Relaxed structures: Fm-3m RbI(100) on R-3c Al2O3(11-23)

3 cells of RbI(100) on 2 of Al2O3(11-23), with [011] along [01-1-1]; the film is strained by +3.3% and −2.3% in the plane and +0.2% along its normal. The learned potential PET-MAD placed the film on the substrate, for up to three pairs of terminations. DFT then relaxed up to 6 Å on each side of the interface, with the rest of the substrate held and the rest of the film rigid, and the same atoms of each slab alone.

The interface (64 Al, 15 I, 96 O and 15 Rb atoms), relaxed in r2SCAN+rVV10:
190
Lattice="5.1145 0 0 -0.7048 15.8492 0 0 0 46.08" pbc="T T F"
Al 4.416 0.338 6.777
O 2.74 0.616 6.787
Al 1.506 8.262 6.777
O -0.17 8.541 6.787
O 3.431 3.357 6.947
O 0.522 11.281 6.947
O 4.097 5.739 6.971
O 1.187 13.664 6.971
O 1.076 3.881 7.058
Al 2.481 4.957 7.131
O 3.28 11.805 7.058
Al -0.429 12.882 7.131
O 1.599 6.601 7.204
O 3.804 14.526 7.204
O 0.41 1.463 7.284
Al 2.046 2.3 7.272
O 2.614 9.388 7.284
Al 4.251 10.224 7.272
Al 4.71 4.222 7.962
Al 4.776 6.993 7.985
Al 1.8 12.147 7.962
Al 1.866 14.917 7.985
O 2.776 4.918 8.955
O -0.134 12.842 8.955
Al 0.255 1.388 9.145
O 2.009 2.165 9.113
O 3.492 7.645 9.093
Al 2.459 9.313 9.145
O 4.213 10.089 9.113
O 0.582 15.57 9.093
O 3.901 0.231 9.218
O 0.991 8.155 9.218
O 0.283 5.72 9.259
Al 2.025 6.515 9.338
O 2.488 13.644 9.259
Al 4.23 14.44 9.338
O 4.568 3.009 9.432
O 1.658 10.933 9.432
Al 2.791 3.528 10.1
Al -0.119 11.452 10.1
Al 2.469 0.737 10.329
Al 4.674 8.662 10.329
O 0.639 1.24 10.994
O 2.844 9.165 10.994
O 1.324 4.016 11.151
Al 0.209 5.634 11.152
O 1.999 6.443 11.151
O 3.529 11.941 11.151
Al 2.414 13.559 11.152
O 4.204 14.368 11.151
O 3.206 2.07 11.386
Al -0.119 2.879 11.385
O 3.881 4.497 11.386
O 0.296 9.994 11.386
Al 2.086 10.804 11.385
O 0.971 12.421 11.386
O 4.556 7.27 11.555
O 1.647 15.195 11.555
Al 2.766 7.768 12.193
Al -0.143 15.693 12.193
Al 2.439 5.013 12.425
Al -0.471 12.938 12.425
O 0.649 5.512 13.063
O 2.853 13.436 13.063
O 4.233 0.361 13.232
Al 3.119 1.978 13.233
O 4.909 2.788 13.232
O 1.324 8.285 13.232
Al 0.209 9.903 13.233
O 1.999 10.712 13.232
O 1.676 0.841 13.466
O 3.206 6.339 13.466
Al -0.119 7.148 13.465
O 3.881 8.766 13.466
O 0.296 14.263 13.466
Al 2.086 15.073 13.465
O 2.352 3.615 13.635
O 4.556 11.539 13.635
Al 0.561 4.113 14.273
Al 2.766 12.037 14.273
Al 0.234 1.358 14.506
Al 2.439 9.283 14.506
O 3.558 1.856 15.144
O 0.649 9.781 15.144
O 4.233 4.63 15.313
Al 3.119 6.247 15.313
O -0.206 7.057 15.313
O 1.324 12.554 15.313
Al 0.209 14.172 15.313
O 1.999 14.981 15.313
O 1.001 2.683 15.547
Al 2.791 3.493 15.546
O 1.676 5.11 15.547
O 3.206 10.608 15.547
Al -0.119 11.417 15.546
O 3.881 13.035 15.547
O 2.351 7.884 15.716
O -0.558 15.808 15.716
Al 3.471 0.457 16.354
Al 0.561 8.382 16.354
Al 0.234 5.627 16.586
Al 2.439 13.552 16.586
O 3.558 6.125 17.224
O 0.649 14.05 17.224
O 2.029 0.974 17.393
Al 0.914 2.592 17.394
O 2.704 3.401 17.393
O 4.234 8.899 17.393
Al 3.119 10.516 17.394
O -0.206 11.326 17.393
O 4.588 1.458 17.617
O 1.017 6.944 17.621
O 1.68 9.374 17.639
O 3.225 14.868 17.611
Al -0.105 15.699 17.648
Al 2.801 7.772 17.67
O 0.155 4.231 17.793
O 2.362 12.149 17.795
Al 3.448 4.737 18.45
Al 0.558 12.649 18.436
Al 3.126 1.954 18.654
Al 0.217 9.863 18.693
O 1.343 2.459 19.34
Al 0.944 6.853 19.44
O 3.565 10.38 19.369
Al 3.174 14.775 19.43
O 2.017 5.256 19.527
O 4.241 13.169 19.502
O -0.186 15.616 19.508
O 2.696 7.675 19.56
O 3.891 3.286 19.668
Al 0.562 4.096 19.657
O 4.599 5.741 19.699
O 1.01 11.214 19.68
Al 2.786 12.018 19.695
O 1.71 13.654 19.691
O 3.109 0.55 19.796
O 0.198 8.455 19.866
Al 1.204 1.179 20.715
Al 3.251 6.311 20.826
Al 3.431 9.091 20.765
Al 0.352 14.231 20.78
O 3.614 14.709 21.441
Al 3.869 3.152 21.499
O 0.393 3.982 21.455
Al 0.937 11.105 21.496
Al 3.435 0.471 21.578
O 2.584 11.979 21.564
O 4.862 1.533 21.726
O 1.414 6.701 21.661
Al 0.549 8.375 21.714
O 1.959 9.495 21.715
O 4.01 7.58 21.841
O 1.104 15.51 21.782
O 2.488 2.038 21.861
O -0.415 9.978 21.859
O 3.125 4.794 22.004
O 0.138 12.742 21.991
Al 1.419 5.029 22.286
Al 3.579 13.172 22.279
Rb 3.383 10.483 24.143
Rb 1.085 0.788 24.182
Rb 3.486 6.533 24.451
I 3.031 13.921 24.739
I 0.917 4.268 24.784
I 0.866 8.594 25.134
I 3.87 0.783 28.015
Rb 0.763 13.873 28.194
I 3.64 6.017 28.323
I 3.423 11.281 28.299
Rb 1.19 3.44 28.367
Rb 0.979 8.654 28.523
Rb 3.885 0.733 31.971
I 1.211 3.374 31.971
Rb 3.651 6.016 31.971
I 0.976 8.657 31.971
Rb 3.416 11.299 31.971
I 0.741 13.94 31.971
I 3.881 0.737 35.632
Rb 1.221 3.384 35.639
I 3.646 6.019 35.632
Rb 0.986 8.667 35.639
I 3.411 11.303 35.632
Rb 0.751 13.95 35.639
Rb 3.885 0.738 39.28
I 1.209 3.379 39.304
Rb 3.651 6.021 39.28
I 0.974 8.662 39.304
Rb 3.416 11.304 39.28
I 0.739 13.945 39.304

The strained slab of Fm-3m RbI(100) alone (15 I and 15 Rb atoms), relaxed in r2SCAN+rVV10:
30
Lattice="5.1145 0 0 -0.7048 15.8492 0 0 0 28" pbc="T T F"
Rb 3.894 0.713 6.713
I 1.202 3.369 6.66
Rb 3.649 6.001 6.716
I 0.967 8.647 6.672
Rb 3.419 11.283 6.703
I 0.739 13.938 6.668
I 3.893 0.723 10.348
Rb 1.224 3.361 10.332
I 3.665 6.003 10.349
Rb 0.997 8.644 10.346
I 3.422 11.291 10.348
Rb 0.747 13.926 10.347
Rb 3.892 0.711 14.006
I 1.218 3.353 14.006
Rb 3.657 5.995 14.006
I 0.983 8.636 14.006
Rb 3.422 11.278 14.006
I 0.748 13.919 14.006
I 3.888 0.715 17.667
Rb 1.228 3.363 17.674
I 3.653 5.998 17.667
Rb 0.993 8.646 17.674
I 3.418 11.281 17.667
Rb 0.758 13.929 17.674
Rb 3.892 0.717 21.315
I 1.216 3.358 21.34
Rb 3.657 6 21.315
I 0.981 8.641 21.34
Rb 3.422 11.283 21.315
I 0.746 13.924 21.34
